Relaxed structures: Im-3m Nb(110) on F-43m GaSb(110)

17 cells of Nb(110) on 5 of GaSb(110), with [3-35] along [1-11]; the film is strained by +3.4% and −2.1% in the plane and −0.9% along its normal. The learned potential PET-MAD placed the film on the substrate, for up to three pairs of terminations. DFT then relaxed up to 6 Å on each side of the interface, with the rest of the substrate held and the rest of the film rigid, and the same atoms of each slab alone.

The interface (Ga55Nb85Sb55), relaxed in r2SCAN+rVV10:
195
Lattice="-8.6404 6.1097 0 -4.3202 -12.2194 0 0 0 48" pbc="T T F"
Sb -6.486 -10.483 7.337
Sb -10.806 -4.374 7.337
Sb -6.486 -4.373 7.337
Sb -2.166 -4.373 7.337
Sb -6.486 1.736 7.337
Ga -4.328 -11.761 8.117
Ga -8.648 -5.651 8.117
Ga -4.328 -5.651 8.117
Ga -8.648 0.458 8.117
Ga -4.328 0.458 8.117
Ga -6.476 -9.193 9.674
Ga -10.796 -3.083 9.674
Ga -6.476 -3.083 9.674
Ga -2.156 -3.083 9.674
Ga -6.476 3.026 9.674
Sb -8.638 -7.652 9.802
Sb -4.317 -7.652 9.802
Sb -8.638 -1.542 9.802
Sb -4.317 -1.542 9.802
Sb -8.637 4.568 9.802
Ga -4.317 -12.205 11.945
Sb -6.477 -10.667 11.909
Ga -8.638 -6.095 11.945
Ga -4.317 -6.095 11.945
Sb -10.797 -4.557 11.909
Sb -6.477 -4.557 11.909
Sb -2.157 -4.557 11.909
Ga -8.638 0.015 11.945
Ga -4.317 0.015 11.945
Sb -6.477 1.552 11.909
Ga -6.48 -9.165 14.091
Sb -8.64 -7.637 14.091
Sb -4.32 -7.637 14.091
Ga -10.801 -3.055 14.091
Ga -6.48 -3.055 14.091
Ga -2.16 -3.055 14.091
Sb -8.64 -1.527 14.091
Sb -4.32 -1.527 14.091
Ga -6.48 3.055 14.091
Sb -8.64 4.582 14.091
Ga -8.64 -6.11 16.251
Ga -4.32 -6.11 16.251
Sb -10.801 -4.582 16.251
Sb -6.48 -4.582 16.251
Sb -2.16 -4.582 16.251
Ga -8.64 0 16.251
Ga -4.32 0 16.251
Ga 0 0 16.251
Sb -6.48 1.527 16.251
Sb -2.16 1.527 16.251
Ga -6.48 -9.165 18.411
Sb -8.64 -7.637 18.411
Sb -4.32 -7.637 18.411
Ga -10.801 -3.055 18.411
Ga -6.48 -3.055 18.411
Ga -2.16 -3.055 18.411
Sb -8.64 -1.527 18.411
Sb -4.32 -1.527 18.411
Ga -6.48 3.055 18.411
Sb -8.64 4.582 18.411
Ga -8.64 -6.11 20.571
Ga -4.32 -6.11 20.571
Sb -10.801 -4.582 20.571
Sb -6.48 -4.582 20.571
Sb -2.16 -4.582 20.571
Ga -8.64 0 20.571
Ga -4.32 0 20.571
Ga 0 0 20.571
Sb -6.48 1.527 20.571
Sb -2.16 1.527 20.571
Ga -6.48 -9.165 22.731
Sb -8.64 -7.637 22.731
Sb -4.32 -7.637 22.731
Ga -10.801 -3.055 22.731
Ga -6.48 -3.055 22.731
Ga -2.16 -3.055 22.731
Sb -8.64 -1.527 22.731
Sb -4.32 -1.527 22.731
Ga -6.48 3.055 22.731
Sb -8.64 4.582 22.731
Sb -6.451 -4.714 24.799
Ga -8.599 0.11 24.812
Sb -6.468 -10.674 24.889
Ga -8.677 -6.108 24.869
Sb -10.834 -4.598 24.892
Sb -2.182 -4.618 24.871
Ga -0.028 -0.026 24.927
Ga -4.322 0.077 24.852
Ga -4.287 -6.237 24.968
Sb -6.464 1.65 24.959
Ga -6.459 -3.019 26.744
Sb -4.281 -1.585 26.893
Sb -8.6 -1.525 26.854
Ga -6.557 -9.148 27.036
Ga -10.729 -3.067 27.04
Ga -2.097 -3.13 27.037
Sb -8.617 -7.507 27.103
Sb -4.308 -7.696 27.225
Ga -6.518 3.201 27.177
Sb -8.74 4.71 27.211
Sb -6.2 -3.951 29.205
Sb -6.631 1.46 29.232
Sb -1.833 -4.703 29.255
Ga -8.318 -0.822 29.338
Sb -2.935 1.735 29.301
Ga -7.995 -6.317 29.404
Ga -4.318 -6.177 29.427
Sb -10.024 -4.16 29.375
Ga -4.584 -0.803 29.354
Ga -1.274 -0.625 29.512
Nb -8.022 -3.563 31.363
Nb -4.58 -3.189 31.397
Nb -9.896 -1.492 31.445
Nb -6.45 -1.103 31.379
Nb -8.379 1.069 31.431
Nb -4.896 1.427 31.425
Nb -7.748 -8.31 31.455
Nb -6.243 -5.816 31.454
Nb -1.371 -2.83 31.482
Nb -3.062 -0.701 31.514
Nb -6.702 3.541 31.501
Nb -5.772 -10.499 31.629
Nb -4.511 -7.975 31.602
Nb -9.589 -6.147 31.556
Nb -2.993 -5.463 31.695
Nb -11.441 -3.94 31.702
Nb -8.325 5.704 31.664
Nb -6.339 -3.414 33.712
Nb -8.118 -1.282 33.721
Nb -9.382 -8.49 33.777
Nb -6.124 -8.104 33.815
Nb -2.783 -7.736 33.846
Nb -7.863 -5.953 33.762
Nb -4.605 -5.581 33.835
Nb -9.606 -3.781 33.8
Nb -3.046 -3.059 33.793
Nb -4.831 -0.921 33.756
Nb -1.487 -0.587 33.848
Nb -9.893 0.889 33.827
Nb -6.605 1.227 33.767
Nb -3.305 1.602 33.813
Nb -8.374 3.353 33.804
Nb -4.313 -10.262 33.935
Nb -11.133 -6.351 33.875
Nb -5.958 -10.447 36.103
Nb -7.737 -8.29 36.103
Nb -4.433 -7.931 36.103
Nb -9.516 -6.134 36.103
Nb -6.212 -5.775 36.103
Nb -2.908 -5.415 36.103
Nb -11.295 -3.978 36.103
Nb -7.991 -3.618 36.103
Nb -4.687 -3.259 36.103
Nb -1.384 -2.9 36.103
Nb -9.77 -1.462 36.103
Nb -6.466 -1.103 36.103
Nb -3.162 -0.743 36.103
Nb -8.245 1.054 36.103
Nb -4.941 1.413 36.103
Nb -6.72 3.57 36.103
Nb -8.499 5.726 36.103
Nb -4.309 -10.265 38.43
Nb -9.392 -8.467 38.43
Nb -6.088 -8.108 38.43
Nb -2.784 -7.749 38.43
Nb -11.171 -6.311 38.43
Nb -7.867 -5.952 38.43
Nb -4.563 -5.592 38.43
Nb -9.646 -3.795 38.43
Nb -6.342 -3.436 38.43
Nb -3.038 -3.077 38.43
Nb -8.121 -1.28 38.43
Nb -4.817 -0.92 38.43
Nb -1.514 -0.561 38.43
Nb -9.9 0.877 38.43
Nb -6.596 1.236 38.43
Nb -3.292 1.596 38.43
Nb -8.375 3.393 38.43
Nb -5.968 -10.445 40.636
Nb -7.747 -8.288 40.636
Nb -4.443 -7.929 40.636
Nb -9.526 -6.132 40.636
Nb -6.222 -5.773 40.636
Nb -2.919 -5.413 40.636
Nb -11.305 -3.976 40.636
Nb -8.001 -3.616 40.636
Nb -4.698 -3.257 40.636
Nb -1.394 -2.898 40.636
Nb -9.78 -1.46 40.636
Nb -6.477 -1.1 40.636
Nb -3.173 -0.741 40.636
Nb -8.255 1.056 40.636
Nb -4.952 1.415 40.636
Nb -6.731 3.572 40.636
Nb -8.51 5.728 40.636

The strained slab of Im-3m Nb(110) alone (Nb85), relaxed in r2SCAN+rVV10:
85
Lattice="-8.6404 6.1097 0 -4.3202 -12.2194 0 0 0 22.4" pbc="T T F"
Nb -5.976 -10.449 6.673
Nb -7.751 -8.295 6.668
Nb -4.45 -7.938 6.668
Nb -9.529 -6.138 6.673
Nb -6.228 -5.779 6.671
Nb -2.925 -5.418 6.673
Nb -11.312 -3.978 6.671
Nb -8.007 -3.618 6.668
Nb -4.704 -3.261 6.668
Nb -1.401 -2.902 6.669
Nb -9.788 -1.467 6.669
Nb -6.483 -1.11 6.668
Nb -3.179 -0.748 6.671
Nb -8.262 1.051 6.671
Nb -4.96 1.408 6.671
Nb -6.734 3.563 6.669
Nb -8.517 5.718 6.674
Nb -4.306 -10.269 8.877
Nb -9.39 -8.474 8.874
Nb -6.085 -8.113 8.876
Nb -2.782 -7.754 8.875
Nb -11.167 -6.316 8.876
Nb -7.864 -5.956 8.875
Nb -4.559 -5.597 8.874
Nb -9.643 -3.799 8.876
Nb -6.339 -3.44 8.875
Nb -3.036 -3.082 8.875
Nb -8.118 -1.285 8.876
Nb -4.814 -0.926 8.876
Nb -1.511 -0.566 8.877
Nb -9.898 0.872 8.875
Nb -6.594 1.231 8.876
Nb -3.29 1.591 8.876
Nb -8.372 3.387 8.876
Nb -5.946 -10.451 11.2
Nb -7.725 -8.295 11.2
Nb -4.421 -7.935 11.2
Nb -9.504 -6.138 11.2
Nb -6.2 -5.779 11.2
Nb -2.897 -5.42 11.2
Nb -11.283 -3.982 11.2
Nb -7.979 -3.623 11.2
Nb -4.676 -3.263 11.2
Nb -1.372 -2.904 11.2
Nb -9.758 -1.466 11.2
Nb -6.455 -1.107 11.2
Nb -3.151 -0.747 11.2
Nb -8.233 1.05 11.2
Nb -4.93 1.409 11.2
Nb -6.709 3.565 11.2
Nb -8.488 5.722 11.2
Nb -4.297 -10.269 13.526
Nb -9.38 -8.472 13.526
Nb -6.076 -8.113 13.526
Nb -2.773 -7.753 13.526
Nb -11.159 -6.315 13.526
Nb -7.855 -5.956 13.526
Nb -4.552 -5.597 13.526
Nb -9.634 -3.8 13.526
Nb -6.33 -3.44 13.526
Nb -3.027 -3.081 13.526
Nb -8.109 -1.284 13.526
Nb -4.806 -0.925 13.526
Nb -1.502 -0.565 13.526
Nb -9.888 0.872 13.526
Nb -6.585 1.232 13.526
Nb -3.281 1.591 13.526
Nb -8.363 3.388 13.526
Nb -5.957 -10.449 15.732
Nb -7.736 -8.293 15.732
Nb -4.432 -7.933 15.732
Nb -9.514 -6.136 15.732
Nb -6.211 -5.777 15.732
Nb -2.907 -5.418 15.732
Nb -11.293 -3.98 15.732
Nb -7.99 -3.621 15.732
Nb -4.686 -3.261 15.732
Nb -1.382 -2.902 15.732
Nb -9.769 -1.464 15.732
Nb -6.465 -1.105 15.732
Nb -3.161 -0.745 15.732
Nb -8.244 1.051 15.732
Nb -4.94 1.411 15.732
Nb -6.719 3.567 15.732
Nb -8.498 5.724 15.732
